Relaxed structures: amorphous Ge25Si9Se66

A learned potential made each cell by melting and quenching, and DFT then relaxed it at 0 K.

A cell of the glass, with its volume free (25 Ge, 66 Se and 9 Si atoms), relaxed in r2SCAN+rVV10:
100
Lattice="14.5861 0 0 0 14.5861 0 0 0 14.5861" pbc="T T T"
Se 8.576 4.85 0.029
Se 11.568 13.541 0.149
Se 4.652 2.125 0.222
Ge 0.347 5.9 0.175
Ge 3.174 13.277 0.186
Si 10.813 5.286 0.268
Se 8.064 0.262 0.407
Ge 9.34 12.821 0.601
Se 8.388 7.915 0.95
Se 2.468 5.154 1.337
Si 12.224 7.547 1.6
Se 5.276 9.863 1.662
Se 14.448 7.57 1.963
Se 14.16 12.948 2.058
Se 10.991 1.714 2.182
Ge 7.596 9.751 2.25
Se 11.432 9.564 2.363
Se 11.11 5.729 2.478
Se 3.446 13.753 2.471
Se 8.582 11.947 2.675
Se 14.192 3.914 2.937
Ge 1.598 12.443 3.185
Se 2.002 10.077 3.406
Se 7.511 1.702 3.761
Ge 12.475 2.555 3.847
Si 9.707 1.494 4.082
Se 7.973 8.877 4.436
Ge 10.357 9.021 4.408
Ge 7.766 4.002 4.725
Se 13.707 0.813 4.856
Ge 0.843 4.456 4.899
Se 1.872 6.61 4.976
Se 5.236 11.43 4.999
Se 2.854 3.194 5.205
Se 10.055 14.086 5.179
Se 10.585 3.274 5.286
Ge 2.917 10.983 5.376
Se 1.576 12.944 5.508
Se 11.306 7.175 5.576
Se 11.03 10.68 5.983
Ge 3.29 5.258 6.343
Ge 12.013 0.128 6.375
Se 5.318 6.48 6.447
Se 13.879 4.401 6.698
Se 6.981 3.178 6.888
Si 12.035 8.877 6.929
Se 14.31 9.005 7.077
Si 5.184 10.985 7.236
Se 3.199 9.838 7.425
Si 6.634 5.209 7.84
Se 13.046 13.119 7.842
Se 1.126 1.214 7.991
Se 11.694 1.816 8.015
Se 7 9.933 8.078
Se 8.524 6.477 8.162
Se 9.082 13.132 8.323
Ge 0.732 3.494 8.372
Se 5.199 12.932 8.455
Se 2.667 4.871 8.615
Ge 13.556 0.65 8.891
Si 7.202 12.021 9.011
Se 11.542 8.639 9.152
Si 13.824 8.71 9.28
Se 5.869 4.966 9.999
Se 13.888 3.657 10.331
Ge 7.976 5.972 10.437
Se 14.421 6.81 10.396
Se 0.466 10.257 10.494
Ge 9.621 12.897 10.6
Se 3.728 7.867 10.659
Se 9.725 4.419 10.801
Se 11.7 11.772 10.945
Se 13.796 1.445 11.142
Ge 1.471 8.272 11.29
Se 7.584 11.89 11.259
Se 10.246 0.38 11.545
Se 6.522 1.423 11.472
Se 2.972 0.907 11.595
Se 8.038 8.079 11.571
Se 2.706 4.32 12.105
Ge 3.607 6.46 12.583
Se 14.497 13.405 12.718
Ge 8.469 1.184 12.831
Si 4.846 0.834 12.901
Ge 9.484 3.432 12.949
Ge 11.527 11.637 13.297
Ge 1.689 0.187 13.472
Se 5.199 13.263 13.57
Se 5.588 5.918 13.726
Se 1.865 7.802 13.652
Ge 6.909 7.895 13.675
Se 11.741 3.484 13.788
Se 9.333 10.925 13.775
Se 5.655 9.902 13.919
Se 11.716 7.186 13.959
Se 13.236 10.119 13.982
Ge 2.695 3.439 14.342
Se 2.305 11.07 14.493
Se 0.768 2.052 14.571
Ge 0.106 11.894 14.568

A cell of the glass, with its volume free (25 Ge, 66 Se and 9 Si atoms), relaxed in r2SCAN+rVV10:
100
Lattice="14.429 0 0 0 14.429 0 0 0 14.429" pbc="T T T"
Se 13.932 2.612 0.019
Ge 7.006 10.457 0.043
Se 8.067 1.748 0.106
Se 9.929 5.119 0.134
Se 6.352 5.301 0.206
Se 8.445 12.411 0.164
Si 8.088 3.932 0.732
Se 8.56 8.624 0.741
Se 0.599 13.262 0.697
Se 12.453 8.032 0.905
Ge 10.922 10.036 0.873
Ge 2.786 13.948 1.392
Se 0.846 5.34 1.712
Ge 2.304 7.194 1.669
Se 5.487 10.519 1.774
Se 2.57 1.749 2.285
Se 11.896 0.473 2.408
Ge 8.141 1.127 2.408
Se 1.474 9.255 2.515
Ge 13.539 9.149 2.647
Se 12.881 11.471 2.554
Se 8.068 3.604 3.126
Se 4.112 6.654 3.146
Se 6.198 14.36 3.064
Se 5.711 3.712 3.416
Se 9.862 14.259 3.363
Se 3.145 12.862 3.524
Se 9.302 10.445 3.712
Se 13.346 3.609 3.856
Si 2.338 0.48 4.144
Si 12.934 1.413 4.267
Ge 11.537 10.741 4.42
Ge 5.681 1.623 4.655
Se 12.761 8.774 4.887
Se 0.224 14.425 4.901
Se 0.615 6.439 5.01
Ge 2.918 6.944 5.181
Se 6.438 7.189 5.48
Se 6.153 10.944 5.507
Se 3.647 1.352 5.849
Se 7.697 1.871 5.919
Se 3.144 9.193 5.939
Ge 8.472 10.621 5.931
Se 11.62 1.61 6.139
Si 12.752 3.616 6.079
Si 5.354 9.007 6.377
Se 11.639 11.996 6.431
Se 11.565 5.481 6.591
Se 9.385 12.643 6.806
Si 1.074 5.425 7.027
Se 3.37 5.436 6.971
Se 0.253 3.301 7.263
Se 9.434 8.889 7.293
Ge 7.547 7.5 7.577
Si 7.198 1.011 7.941
Se 6.47 13.271 8.101
Se 8.173 5.391 8.448
Se 1.668 0.096 8.525
Se 5.845 8.771 8.619
Se 0.682 10.486 8.559
Se 5.592 2.41 8.705
Se 0.266 6.685 8.737
Ge 12.368 6.151 8.8
Se 9.143 0.938 9.13
Se 11.623 8.224 9.638
Ge 0.987 12.575 9.675
Se 2.321 3.451 9.936
Ge 7.822 13.593 10.05
Si 1.188 1.486 10.301
Se 13.38 1.905 10.462
Se 11.545 4.801 10.545
Se 2.984 8.075 10.477
Ge 7.242 5.326 10.635
Si 1.644 9.898 10.568
Se 8.981 11.643 10.62
Se 13.223 12.461 10.582
Se 4.915 5.634 10.9
Ge 5.981 2.095 11.026
Se 2.767 11.815 11.061
Se 7.987 3.308 11.581
Ge 4.027 3.511 11.621
Se 8.312 7.235 11.627
Ge 11.231 6.957 11.691
Se 6.38 14.326 11.807
Ge 12.942 14.422 11.841
Se 2.157 0.558 12.135
Se 0.376 5.596 12.277
Se 0.244 9.355 12.321
Ge 1.737 7.535 12.44
Se 5.717 10.368 12.561
Se 10.722 0.121 12.691
Ge 9.914 12.267 12.726
Se 11.477 10.549 12.956
Ge 0.231 0.512 13.518
Se 3.432 3.536 13.925
Ge 8.199 6.668 13.94
Ge 1.168 4.276 14.05
Se 3.467 7.559 14.073
Ge 3.895 11.027 14.248
Se 4.448 13.596 14.291

A cell of the glass, with its volume free (25 Ge, 66 Se and 9 Si atoms), relaxed in r2SCAN+rVV10:
100
Lattice="14.5662 0 0 0 14.5662 0 0 0 14.5662" pbc="T T T"
Se 11.288 6.071 0.01
Ge 13.742 3.074 0.14
Se 0.584 4.973 0.349
Si 9.203 5.163 0.379
Se 4.187 4.322 0.822
Se 5.448 12.544 1.156
Se 1.452 12.101 1.454
Se 12.083 2.623 1.702
Se 6.871 1.642 1.755
Se 9.638 14.088 1.789
Se 12.257 10.994 1.891
Ge 7.518 6.938 2.05
Ge 4.887 2.769 2.466
Se 5.326 7.65 2.549
Si 5.631 14.399 2.462
Se 8.512 4.813 2.554
Si 0.479 5.39 2.58
Si 4.119 5.728 2.621
Se 3.592 0.82 2.833
Si 14.157 11.95 2.767
Ge 11.36 12.931 2.93
Se 8.909 8.605 3.032
Se 2.166 6.851 3.057
Se 13.415 14.044 3.277
Se 13.125 6.15 3.379
Se 0.8 3.349 3.681
Ge 12.661 3.718 3.87
Ge 8.802 14.221 4.012
Se 4.897 4.32 4.277
Se 0.145 10.448 4.417
Se 6.529 13.619 4.413
Se 9.269 1.893 4.712
Se 3.798 11.15 4.906
Se 10.215 12.59 4.984
Ge 8.878 7.7 5.23
Se 10.269 5.798 5.65
Si 1.702 11.55 5.685
Ge 1.085 4.086 6.019
Se 1.076 13.72 5.968
Se 6.717 7.144 6.087
Se 10.05 9.287 6.571
Se 7.274 10.866 6.572
Se 2.358 2.258 6.727
Se 5.997 2.066 6.816
Se 1.917 6.165 6.774
Se 13.361 8.149 6.776
Se 13.462 4.174 6.936
Ge 9.599 1.36 6.989
Ge 4.979 11.315 7.002
Se 12.014 1.005 7.23
Ge 11.204 7.314 7.246
Se 8.477 13.852 7.421
Ge 14.314 6.247 7.733
Ge 6.764 8.857 7.747
Se 1.501 10.797 7.851
Ge 0.101 12.724 7.906
Ge 4.2 2.971 8.078
Se 12.397 12 8.145
Ge 6.391 0.166 8.164
Se 4.468 13.311 8.19
Se 9.298 3.156 8.409
Se 4.877 5.187 8.524
Se 4.571 9.453 8.45
Si 12.317 14.102 9.046
Ge 11.508 2.56 9.381
Se 8.077 7.759 9.451
Se 14.546 14.367 9.596
Ge 11.562 6.786 9.688
Se 8.896 11.609 9.885
Se 3.442 1.833 10.011
Se 13.8 6.052 10.052
Se 7.139 0.568 10.374
Se 10.919 0.278 10.578
Se 1.486 8.945 10.689
Se 11.596 8.935 10.668
Ge 9.283 9.422 10.704
Se 10.049 5.314 10.818
Ge 4.597 5.267 10.881
Ge 5.369 1.765 11.37
Se 5.119 7.51 11.45
Se 2.346 5.207 11.664
Se 6.175 3.918 11.994
Ge 2.821 7.518 12.041
Se 5.475 11.725 11.977
Ge 7.851 11.784 12.007
Se 13.031 3.242 12.413
Si 1.354 10.091 12.636
Se 2.23 12.215 12.556
Ge 11.111 4.518 12.809
Se 8.677 9.793 12.98
Se 4.438 0.79 13.336
Se 13.797 10.627 13.315
Se 8.158 13.771 13.271
Ge 5.807 13.448 13.563
Se 9.275 3.26 13.696
Se 13.737 14.281 13.688
Si 0.453 12.44 13.988
Se 2.399 8.632 14.085
Se 7.637 6.687 14.274
Se 0.765 1.306 14.48

A cell of the glass, with its volume free (25 Ge, 66 Se and 9 Si atoms), relaxed in r2SCAN+rVV10:
100
Lattice="14.5285 0 0 0 14.5285 0 0 0 14.5285" pbc="T T T"
Ge 1.663 0.662 0.071
Se 13.84 0.314 0.335
Se 10.16 0.231 0.423
Ge 5.866 11.16 0.368
Se 2.305 2.889 0.844
Ge 0.135 3.867 0.889
Se 6.735 2.202 1.12
Se 9.88 8.369 1.076
Se 4.206 6.415 1.213
Se 0.337 6.184 1.286
Ge 13.865 12.7 1.332
Se 3.818 10.579 1.408
Se 3.073 13.911 1.397
Ge 7.798 9.339 1.669
Se 7.752 11.706 1.722
Se 11.637 12.218 2.089
Ge 9.95 4.729 2.158
Se 7.773 5.615 2.276
Ge 4.426 8.506 2.375
Se 13.331 2.977 2.629
Ge 2.285 6.206 2.626
Ge 3.416 1.435 2.933
Si 7.494 3.439 2.911
Si 11.035 8.141 3.039
Se 13.186 8.857 3.065
Se 11.643 5.944 3.246
Se 9.608 2.752 3.437
Se 0.406 12.281 3.421
Se 6.482 8.625 3.555
Ge 12.93 11.114 3.773
Se 2.578 8.213 3.855
Se 5.961 14.245 3.859
Ge 0.496 2.984 4.317
Se 2.368 4.479 4.265
Se 1.46 0.874 4.396
Se 5.997 3.458 4.635
Se 9.638 8.724 4.753
Se 9.171 12.639 4.915
Se 3.204 11.86 5.087
Se 11.782 0.548 5.294
Si 6.337 1.346 5.454
Ge 4.897 13.339 5.805
Ge 10.184 10.712 5.94
Se 12.489 11.174 6.117
Se 13.881 3.567 6.343
Si 9.888 14.285 6.357
Se 8.385 1.535 6.464
Se 4.602 0.912 6.906
Si 12.734 1.72 7.021
Se 6.534 12.124 6.963
Ge 3.179 10.665 7.142
Se 1.407 9.11 7.435
Se 4.945 9.06 7.395
Se 9.403 6.398 7.738
Se 8.898 10.297 7.885
Se 3.38 5.72 8.113
Se 7.14 6.329 8.261
Se 13.759 0.158 8.385
Si 3.197 7.978 8.386
Se 11.228 2.565 8.523
Se 10.15 13.478 8.505
Ge 9.9 8.4 8.921
Se 3.096 12.319 8.852
Ge 5.448 12.312 9.061
Si 11.679 0.454 9.314
Se 12.143 8.971 9.433
Se 0.869 3.084 9.649
Se 0.032 6.809 9.705
Ge 1.824 5.254 9.863
Se 5.7 3.211 10.027
Se 6.2 14.231 10.217
Ge 7.176 5.026 10.322
Se 6.243 10.584 10.47
Se 3.31 8.361 10.651
Se 0.225 10.587 10.673
Se 9.424 4.611 10.836
Si 1.067 8.474 10.927
Se 9.001 8.546 11.149
Se 11.997 0.21 11.558
Ge 11.368 8.555 11.675
Ge 6.876 12.51 11.715
Ge 1.228 2.997 11.988
Se 9.197 12.179 12.044
Se 8.204 1.496 12.215
Se 2.62 4.983 12.158
Se 6.13 6.029 12.192
Se 2.219 0.862 12.284
Ge 5.067 3.783 12.352
Ge 9.859 14.371 12.609
Se 11.881 6.524 12.668
Ge 9.349 6.102 12.787
Si 14.157 10.179 12.864
Se 0.65 8.15 13.123
Se 11.925 10.36 13.159
Se 13.739 3.384 13.263
Se 5.417 13.003 13.512
Se 6.655 9.044 14.103
Ge 8.796 2.101 14.437
Se 10.345 4.01 14.409
Se 0.704 11.28 14.521

A cell of the glass, with its volume free (25 Ge, 66 Se and 9 Si atoms), relaxed in r2SCAN+rVV10:
100
Lattice="14.8119 0 0 0 14.8119 0 0 0 14.8119" pbc="T T T"
Se 0.474 0.541 0.211
Se 2.284 4.727 0.178
Se 10.299 4.896 0.231
Ge 5.135 9.486 0.408
Se 14.564 8.057 0.487
Se 1.338 11.537 0.481
Se 10.864 8.459 1.341
Se 5.299 2.22 1.418
Se 12.596 12.819 1.381
Se 13.921 6.041 1.544
Se 8.669 3.617 1.715
Ge 6.226 4.434 1.661
Ge 11.518 6.242 1.854
Ge 14.541 11.694 2.215
Ge 8.47 12.579 2.224
Se 6.201 13.369 2.265
Se 4.489 9.699 2.677
Se 9.832 14.318 2.954
Se 2.722 3.584 3.4
Se 14.243 9.641 3.39
Ge 7.683 0.667 3.646
Si 4.589 2.289 3.598
Ge 5.922 11.379 3.592
Se 8.2 10.697 3.659
Ge 9.18 4.557 3.901
Ge 5.557 5.584 3.914
Se 12.731 1.64 4.035
Se 11.396 5.387 4.026
Se 0.083 13.154 4.062
Se 3.793 0.23 4.208
Se 7.858 6.409 4.304
Se 0.014 4.83 4.941
Se 5.951 3.365 5.036
Se 2.341 7.471 5.185
Ge 14.31 11.166 5.21
Se 8.987 2.618 5.338
Si 1.885 3.673 5.516
Si 13.947 2.834 5.559
Se 4.766 11.699 5.635
Ge 11.2 1.821 5.832
Se 7.486 14.34 5.837
Ge 5.196 14.042 5.86
Se 0.997 1.685 6.218
Se 12.137 11.2 6.204
Se 13.517 7.661 6.391
Se 1.241 10.796 6.748
Ge 0.917 8.457 6.844
Se 10.719 14.562 6.861
Se 5.449 7.345 7.019
Si 3.27 6.638 7.096
Se 12.434 3.293 7.196
Se 3.116 4.357 7.314
Se 4.203 14.765 7.915
Se 10.082 8.896 7.983
Se 9.562 5.141 8.075
Si 12.852 11.734 8.296
Se 14.143 13.631 8.302
Ge 12.392 8.311 8.374
Si 12.009 14.397 8.742
Se 2.032 7.648 8.759
Se 8.265 1.581 8.886
Se 7.716 12.987 8.866
Ge 8.836 7.153 9.07
Ge 6.352 6.817 9.174
Ge 5.367 13.297 9.354
Se 13.706 9.972 9.458
Ge 8.325 3.831 9.599
Ge 6.392 10.003 9.595
Se 11.095 12.459 9.561
Se 4.305 11.229 9.652
Se 12.673 6.471 9.827
Se 6.106 4.562 9.87
Se 12.08 1.298 10.211
Ge 9.742 1.374 10.722
Se 5.405 8.108 10.872
Si 7.746 13.224 11.142
Se 9.03 7.171 11.462
Ge 11.37 7.295 11.607
Se 5.751 14.208 11.55
Se 9.442 3.509 11.705
Se 3.231 5.586 11.668
Se 8.056 10.972 11.687
Se 1.166 13.744 11.907
Se 0.208 2.819 12.087
Se 9.45 14.318 12.173
Se 11.983 9.474 12.437
Se 3.473 1.722 12.813
Ge 2.254 3.768 12.811
Si 1.327 0.98 12.931
Se 12.236 5.965 13.409
Ge 3.949 6.039 13.923
Si 7.402 10.882 13.914
Se 12.774 12.538 13.873
Ge 0.226 13.233 14.02
Se 5.239 11.569 14.073
Se 6.205 5.368 14.221
Se 3.302 8.285 14.335
Ge 12.399 8.206 14.361
Se 7.32 8.742 14.687
Se 9.153 12.046 14.806

A cell of the glass, with its volume free (25 Ge, 66 Se and 9 Si atoms), relaxed in r2SCAN+rVV10:
100
Lattice="14.5024 0 0 0 14.5024 0 0 0 14.5024" pbc="T T T"
Se 12.466 13.292 0.002
Si 5.762 0.64 0.069
Se 3.784 10.268 0.111
Ge 6.602 3.439 0.168
Se 10.221 7.298 0.324
Se 2.479 7.069 0.376
Se 7.637 13.99 0.712
Se 8.854 3.725 0.851
Se 0.118 9.939 1.103
Si 3.772 12.325 1.235
Se 1.429 3.734 1.745
Se 5.427 2.145 1.777
Si 1.04 7.998 1.899
Se 12.088 3.381 1.979
Se 7.333 8.852 2.081
Se 13.567 6.926 2.282
Si 9.455 8.061 2.364
Se 2.017 12.85 2.51
Ge 13.976 4.631 2.726
Se 5.43 11.947 2.704
Se 11.073 9.556 2.923
Se 5.556 5.642 3.114
Se 10.162 13.963 3.261
Si 7.009 7.285 3.685
Se 2.319 8.602 3.735
Se 13.676 0.305 3.803
Se 9.153 6.532 4.02
Ge 3.427 11.491 4.192
Ge 11.553 0.581 4.785
Se 2.459 2.296 4.767
Se 10.74 2.861 4.937
Se 14.426 4.488 5.017
Se 2.443 6.619 5.047
Ge 10.639 10.332 5.18
Se 7.355 0.746 5.309
Ge 4.787 6.213 5.28
Ge 9.017 13.571 5.334
Ge 0.855 0.83 5.428
Se 12.8 11.345 5.45
Ge 4.016 0.198 5.46
Se 8.414 11.294 5.469
Se 6.088 8.167 5.583
Se 5.399 12.221 6.018
Ge 12.587 3.578 6.139
Se 14.291 7.972 6.268
Se 1.907 13.56 6.452
Se 4.93 4.282 6.691
Se 10.784 14.159 6.848
Se 10.718 8.898 7.101
Ge 12.955 9.722 7.169
Se 13.682 1.647 7.273
Si 6.828 0.97 7.563
Se 4.609 1.213 7.739
Se 11.911 5.069 7.817
Se 1.457 4.967 7.932
Ge 13.955 6.337 7.925
Se 8.025 2.813 8.307
Ge 5.461 12.399 8.329
Si 6.507 4.544 8.37
Se 7.815 6.444 8.483
Se 2.523 8.787 8.693
Ge 0.478 3.01 8.809
Se 5.955 10.027 8.883
Se 7.455 13.688 8.865
Se 13.974 10.87 9.015
Se 3.509 12.619 9.568
Si 0.633 9.043 9.87
Se 1.981 1.61 10.018
Se 13.572 7.337 9.997
Se 5.448 4.693 10.405
Ge 3.773 10.207 10.37
Se 9.397 9.791 10.47
Se 13.508 3.602 10.558
Ge 7.185 6.266 10.78
Se 13.003 13.87 10.888
Ge 7.105 10.036 10.98
Ge 0.895 2.808 11.756
Se 9.187 5.457 11.799
Se 9.717 13.219 11.836
Se 6.208 8.077 12.007
Se 1.094 8.528 12.122
Se 6.115 11.88 12.14
Si 10.192 11.002 12.235
Se 12.31 10.135 12.308
Se 2.587 4.208 12.597
Ge 13.38 12.2 12.584
Se 1.22 12.253 12.586
Se 6.218 2.008 12.799
Ge 12.565 0.508 12.892
Se 11.022 2.27 13.055
Se 13.552 5.44 13.423
Ge 8.007 12.563 13.388
Ge 1.608 10.212 13.731
Se 0.078 1.638 13.775
Se 3.998 13.871 13.984
Ge 8.595 5.718 14.092
Ge 12.783 3.366 14.242
Se 6.184 5.752 14.209
Se 9.129 10.657 14.215
Ge 1.265 5.132 14.327
